Relaxed structures from a DFT study of MoI4 adsorbed on Si-terminated tetragonal MoSi2(112)

They can include metastable forms and reference structures, such as a clean host or a free molecule. Learned potentials proposed many of the starting structures, and made any amorphous part.

A slab (I4Mo25Si60, net moment 1.3 μB), relaxed in rev-vdW-DF2 with the first 48 atoms held:
89
Lattice="12.8556 0 0 -3.222 9.6417 0 0 0 25" pbc="T T F"
Si 3.178 3.18 6
Si 9.606 3.18 6
Si -0.039 6.394 6
Si 6.389 6.394 6
Si 3.172 9.608 6
Si 9.6 9.608 6
Si 5.609 2.397 6.673
Si 12.036 2.397 6.673
Si 2.392 5.611 6.673
Si 8.82 5.611 6.673
Si -0.825 8.825 6.673
Si 5.603 8.825 6.673
Mo 1.581 1.583 7.321
Mo 8.009 1.583 7.321
Mo 4.793 4.797 7.321
Mo 11.22 4.797 7.321
Mo 1.576 8.011 7.321
Mo 8.004 8.011 7.321
Si 3.982 0.769 7.968
Si 10.41 0.769 7.968
Si 0.765 3.983 7.968
Si 7.193 3.983 7.968
Si 3.977 7.197 7.968
Si 10.404 7.197 7.968
Si 3.196 3.199 8.641
Si 9.624 3.199 8.641
Si -0.02 6.413 8.641
Si 6.407 6.413 8.641
Si 3.191 9.627 8.641
Si 9.619 9.627 8.641
Mo 5.597 2.385 9.289
Mo 12.024 2.385 9.289
Mo 2.38 5.599 9.289
Mo 8.808 5.599 9.289
Mo -0.836 8.813 9.289
Mo 5.591 8.813 9.289
Si 1.57 1.571 9.937
Si 7.997 1.571 9.937
Si 4.781 4.785 9.937
Si 11.209 4.785 9.937
Si 1.564 7.999 9.937
Si 7.992 7.999 9.937
Si 4 0.787 10.609
Si 10.428 0.787 10.609
Si 0.784 4.001 10.609
Si 7.212 4.001 10.609
Si 3.995 7.215 10.609
Si 10.423 7.215 10.609
Mo 3.183 9.616 11.249
Mo 9.616 9.615 11.25
Mo 3.19 3.186 11.262
Mo 9.636 3.195 11.297
Mo -0.028 6.403 11.263
Mo 6.395 6.418 11.258
Si 5.591 2.412 11.848
Si 2.397 5.619 11.847
Si 8.831 5.616 11.837
Si -0.814 8.836 11.848
Si 5.598 8.834 11.833
Si 12.045 2.386 11.886
Si 7.999 1.547 12.681
Si 4.794 4.764 12.743
Si 11.237 4.804 12.705
Si 1.574 7.989 12.735
Si 8.013 8.018 12.704
Si 1.581 1.573 12.756
Mo 7.235 4.038 13.118
Mo 4.034 0.801 13.194
Mo 10.444 0.78 13.169
Mo 0.802 4.01 13.161
Mo 4.023 7.228 13.187
Mo 10.433 7.227 13.166
Si 6.417 6.34 13.845
Si 3.212 9.527 13.835
Si 3.211 3.129 13.883
Si 9.497 3.114 13.908
Si -0.013 6.363 13.869
Si 9.631 9.608 13.85
Si 2.569 5.512 14.305
Si -0.72 8.804 14.316
Si 6.077 2.186 14.376
Si -0.715 2.391 14.43
Si 8.881 5.633 14.352
Si 5.928 8.65 14.366
Mo 10.221 2.11 16.045
I 7.36 2.03 16.779
I 9.995 4.747 16.852
I 6.743 8.983 16.862
I -0.147 1.967 17.247

A slab (I4Mo25Si60), relaxed in rev-vdW-DF2 with the first 48 atoms held:
89
Lattice="12.8556 0 0 -3.222 9.6417 0 0 0 25" pbc="T T F"
Si 3.178 3.18 6
Si 9.606 3.18 6
Si -0.039 6.394 6
Si 6.389 6.394 6
Si 3.172 9.608 6
Si 9.6 9.608 6
Si 5.609 2.397 6.673
Si 12.036 2.397 6.673
Si 2.392 5.611 6.673
Si 8.82 5.611 6.673
Si -0.825 8.825 6.673
Si 5.603 8.825 6.673
Mo 1.581 1.583 7.321
Mo 8.009 1.583 7.321
Mo 4.793 4.797 7.321
Mo 11.22 4.797 7.321
Mo 1.576 8.011 7.321
Mo 8.004 8.011 7.321
Si 3.982 0.769 7.968
Si 10.41 0.769 7.968
Si 0.765 3.983 7.968
Si 7.193 3.983 7.968
Si 3.977 7.197 7.968
Si 10.404 7.197 7.968
Si 3.196 3.199 8.641
Si 9.624 3.199 8.641
Si -0.02 6.413 8.641
Si 6.407 6.413 8.641
Si 3.191 9.627 8.641
Si 9.619 9.627 8.641
Mo 5.597 2.385 9.289
Mo 12.024 2.385 9.289
Mo 2.38 5.599 9.289
Mo 8.808 5.599 9.289
Mo -0.836 8.813 9.289
Mo 5.591 8.813 9.289
Si 1.57 1.571 9.937
Si 7.997 1.571 9.937
Si 4.781 4.785 9.937
Si 11.209 4.785 9.937
Si 1.564 7.999 9.937
Si 7.992 7.999 9.937
Si 4 0.787 10.609
Si 10.428 0.787 10.609
Si 0.784 4.001 10.609
Si 7.212 4.001 10.609
Si 3.995 7.215 10.609
Si 10.423 7.215 10.609
Mo 3.197 9.62 11.249
Mo 9.606 9.615 11.238
Mo 3.184 3.189 11.28
Mo 9.628 3.196 11.267
Mo -0.031 6.422 11.258
Mo 6.403 6.41 11.255
Si 8.822 5.621 11.845
Si 5.612 8.827 11.846
Si 5.608 2.39 11.856
Si 12.033 2.398 11.856
Si 2.39 5.609 11.859
Si -0.818 8.822 11.856
Si 1.58 1.577 12.582
Si 8.002 8.014 12.718
Si 7.987 1.584 12.774
Si 4.778 4.789 12.77
Si 11.228 4.788 12.751
Si 1.573 8.004 12.777
Mo 4.025 0.79 13.145
Mo 0.79 4.016 13.147
Mo 7.209 4.018 13.141
Mo 4.009 7.223 13.145
Mo 10.444 0.805 13.173
Mo -2.411 7.233 13.17
Si -0.031 6.38 13.848
Si 9.592 3.171 13.858
Si 6.382 6.392 13.857
Si 3.148 9.624 13.857
Si 9.613 9.614 13.865
Si 3.118 3.133 13.961
Si 8.863 5.66 14.303
Si 5.618 8.884 14.308
Si -0.709 2.385 14.413
Si 5.59 2.51 14.437
Si 2.451 5.66 14.444
Si -0.817 8.927 14.413
Mo 1.539 1.533 15.098
I 5.763 2.546 16.942
I -0.404 2.442 17.034
I 2.493 5.77 16.953
I -0.782 9.237 17.035

A slab (I4Mo25Si60, net moment 1.3 μB), relaxed in rev-vdW-DF2 with the first 48 atoms held:
89
Lattice="12.8556 0 0 -3.222 9.6417 0 0 0 25" pbc="T T F"
Si 3.178 3.18 6
Si 9.606 3.18 6
Si -0.039 6.394 6
Si 6.389 6.394 6
Si 3.172 9.608 6
Si 9.6 9.608 6
Si 5.609 2.397 6.673
Si 12.036 2.397 6.673
Si 2.392 5.611 6.673
Si 8.82 5.611 6.673
Si -0.825 8.825 6.673
Si 5.603 8.825 6.673
Mo 1.581 1.583 7.321
Mo 8.009 1.583 7.321
Mo 4.793 4.797 7.321
Mo 11.22 4.797 7.321
Mo 1.576 8.011 7.321
Mo 8.004 8.011 7.321
Si 3.982 0.769 7.968
Si 10.41 0.769 7.968
Si 0.765 3.983 7.968
Si 7.193 3.983 7.968
Si 3.977 7.197 7.968
Si 10.404 7.197 7.968
Si 3.196 3.199 8.641
Si 9.624 3.199 8.641
Si -0.02 6.413 8.641
Si 6.407 6.413 8.641
Si 3.191 9.627 8.641
Si 9.619 9.627 8.641
Mo 5.597 2.385 9.289
Mo 12.024 2.385 9.289
Mo 2.38 5.599 9.289
Mo 8.808 5.599 9.289
Mo -0.836 8.813 9.289
Mo 5.591 8.813 9.289
Si 1.57 1.571 9.937
Si 7.997 1.571 9.937
Si 4.781 4.785 9.937
Si 11.209 4.785 9.937
Si 1.564 7.999 9.937
Si 7.992 7.999 9.937
Si 4 0.787 10.609
Si 10.428 0.787 10.609
Si 0.784 4.001 10.609
Si 7.212 4.001 10.609
Si 3.995 7.215 10.609
Si 10.423 7.215 10.609
Mo -0.023 6.402 11.25
Mo 6.399 6.402 11.249
Mo 3.188 3.189 11.264
Mo 9.612 3.205 11.258
Mo 3.185 9.614 11.262
Mo 9.631 9.622 11.296
Si 5.612 2.404 11.847
Si 12.048 2.402 11.836
Si 2.4 5.624 11.848
Si 8.814 5.62 11.834
Si 5.586 8.839 11.848
Si -0.815 8.814 11.887
Si 8.011 1.55 12.74
Si 1.597 1.589 12.705
Si 4.79 4.775 12.73
Si 11.229 4.805 12.705
Si 7.995 7.974 12.68
Si 1.576 8.001 12.758
Mo 10.452 0.825 13.118
Mo 4.018 0.796 13.161
Mo 0.793 4.013 13.166
Mo 7.238 4.014 13.186
Mo 4.028 7.229 13.193
Mo 10.438 7.207 13.168
Si 9.631 3.124 13.845
Si 6.427 6.312 13.835
Si 3.204 3.143 13.869
Si -0.005 6.392 13.851
Si 9.493 9.542 13.907
Si 3.205 9.554 13.883
Si 5.794 2.291 14.304
Si 2.516 5.571 14.314
Si -0.756 2.417 14.351
Si 9.15 5.433 14.366
Si 6.077 8.611 14.376
Si -0.715 8.814 14.43
Mo -2.636 8.539 16.045
I 7.358 8.445 16.778
I 0.345 1.533 16.852
I 9.979 5.769 16.858
I -0.152 8.409 17.252

A slab (I4Mo25Si60, net moment 1.3 μB), relaxed in rev-vdW-DF2 with the first 48 atoms held:
89
Lattice="12.8556 0 0 -3.222 9.6417 0 0 0 25" pbc="T T F"
Si 3.178 3.18 6
Si 9.606 3.18 6
Si -0.039 6.394 6
Si 6.389 6.394 6
Si 3.172 9.608 6
Si 9.6 9.608 6
Si 5.609 2.397 6.673
Si 12.036 2.397 6.673
Si 2.392 5.611 6.673
Si 8.82 5.611 6.673
Si -0.825 8.825 6.673
Si 5.603 8.825 6.673
Mo 1.581 1.583 7.321
Mo 8.009 1.583 7.321
Mo 4.793 4.797 7.321
Mo 11.22 4.797 7.321
Mo 1.576 8.011 7.321
Mo 8.004 8.011 7.321
Si 3.982 0.769 7.968
Si 10.41 0.769 7.968
Si 0.765 3.983 7.968
Si 7.193 3.983 7.968
Si 3.977 7.197 7.968
Si 10.404 7.197 7.968
Si 3.196 3.199 8.641
Si 9.624 3.199 8.641
Si -0.02 6.413 8.641
Si 6.407 6.413 8.641
Si 3.191 9.627 8.641
Si 9.619 9.627 8.641
Mo 5.597 2.385 9.289
Mo 12.024 2.385 9.289
Mo 2.38 5.599 9.289
Mo 8.808 5.599 9.289
Mo -0.836 8.813 9.289
Mo 5.591 8.813 9.289
Si 1.57 1.571 9.937
Si 7.997 1.571 9.937
Si 4.781 4.785 9.937
Si 11.209 4.785 9.937
Si 1.564 7.999 9.937
Si 7.992 7.999 9.937
Si 4 0.787 10.609
Si 10.428 0.787 10.609
Si 0.784 4.001 10.609
Si 7.212 4.001 10.609
Si 3.995 7.215 10.609
Si 10.423 7.215 10.609
Mo -0.033 6.403 11.248
Mo 3.179 3.19 11.252
Mo 9.616 3.194 11.27
Mo 6.414 6.405 11.261
Mo 3.188 9.638 11.296
Mo 9.612 9.622 11.263
Si -0.801 2.398 11.849
Si 2.412 5.595 11.843
Si 8.824 5.611 11.845
Si -0.816 8.824 11.835
Si 5.606 8.834 11.838
Si 5.595 2.408 11.888
Si 1.585 1.605 12.737
Si 8.008 1.594 12.697
Si 11.207 4.806 12.706
Si 1.539 7.995 12.692
Si 7.992 8.006 12.705
Si 4.768 4.792 12.771
Mo 4.033 7.231 13.114
Mo 3.997 0.794 13.162
Mo 10.433 0.808 13.168
Mo 0.805 4.031 13.192
Mo 7.221 4.021 13.165
Mo 10.433 7.241 13.187
Si 12.746 0.007 13.85
Si -0.108 6.439 13.838
Si 3.17 3.232 13.869
Si 9.549 3.2 13.873
Si 6.37 6.395 13.874
Si 3.116 9.49 13.902
Si 11.926 2.627 14.309
Si 8.787 5.727 14.306
Si 5.663 8.824 14.35
Si 5.576 2.505 14.428
Si 2.207 6.033 14.369
Si -1.018 9.175 14.362
Mo 5.343 0.567 16.04
I 7.976 0.353 16.837
I 2.054 7.348 16.77
I 2.574 0.305 16.859
I 5.197 3.057 17.241

A slab (I4Mo25Si60), relaxed in rev-vdW-DF2 with the first 48 atoms held:
89
Lattice="12.8556 0 0 -3.222 9.6417 0 0 0 25" pbc="T T F"
Si 3.178 3.18 6
Si 9.606 3.18 6
Si -0.039 6.394 6
Si 6.389 6.394 6
Si 3.172 9.608 6
Si 9.6 9.608 6
Si 5.609 2.397 6.673
Si 12.036 2.397 6.673
Si 2.392 5.611 6.673
Si 8.82 5.611 6.673
Si -0.825 8.825 6.673
Si 5.603 8.825 6.673
Mo 1.581 1.583 7.321
Mo 8.009 1.583 7.321
Mo 4.793 4.797 7.321
Mo 11.22 4.797 7.321
Mo 1.576 8.011 7.321
Mo 8.004 8.011 7.321
Si 3.982 0.769 7.968
Si 10.41 0.769 7.968
Si 0.765 3.983 7.968
Si 7.193 3.983 7.968
Si 3.977 7.197 7.968
Si 10.404 7.197 7.968
Si 3.196 3.199 8.641
Si 9.624 3.199 8.641
Si -0.02 6.413 8.641
Si 6.407 6.413 8.641
Si 3.191 9.627 8.641
Si 9.619 9.627 8.641
Mo 5.597 2.385 9.289
Mo 12.024 2.385 9.289
Mo 2.38 5.599 9.289
Mo 8.808 5.599 9.289
Mo -0.836 8.813 9.289
Mo 5.591 8.813 9.289
Si 1.57 1.571 9.937
Si 7.997 1.571 9.937
Si 4.781 4.785 9.937
Si 11.209 4.785 9.937
Si 1.564 7.999 9.937
Si 7.992 7.999 9.937
Si 4 0.787 10.609
Si 10.428 0.787 10.609
Si 0.784 4.001 10.609
Si 7.212 4.001 10.609
Si 3.995 7.215 10.609
Si 10.423 7.215 10.609
Mo 3.185 3.19 11.256
Mo 9.618 3.189 11.262
Mo -0.028 6.406 11.263
Mo 6.415 6.405 11.263
Mo 3.185 9.632 11.301
Mo 9.61 9.613 11.263
Si 12.037 2.401 11.846
Si 2.393 5.606 11.847
Si 8.827 5.62 11.84
Si -0.836 8.844 11.829
Si 5.604 8.829 11.846
Si 5.618 2.384 11.888
Si 1.595 1.557 12.745
Si 8.022 1.597 12.7
Si 4.787 4.8 12.7
Si 11.22 4.78 12.732
Si 1.568 7.976 12.685
Si 8.007 8 12.74
Mo 4.018 7.202 13.12
Mo 4.016 0.8 13.172
Mo 10.436 0.795 13.165
Mo 0.808 4.016 13.174
Mo 7.231 4.037 13.151
Mo -2.412 7.23 13.179
Si 3.162 3.181 13.848
Si 9.618 3.144 13.868
Si 0.002 6.341 13.853
Si 6.395 6.378 13.878
Si 3.117 9.453 13.935
Si 9.631 9.577 13.867
Si -0.663 2.332 14.308
Si 8.95 5.566 14.296
Si -0.563 8.686 14.337
Si 5.552 2.638 14.383
Si 5.697 8.767 14.36
Si 2.569 5.592 14.465
Mo 5.495 0.875 15.964
I 4.696 9.606 16.838
I 0.127 9.034 16.861
I 2.583 5.486 16.976
I 5.54 2.506 18.109
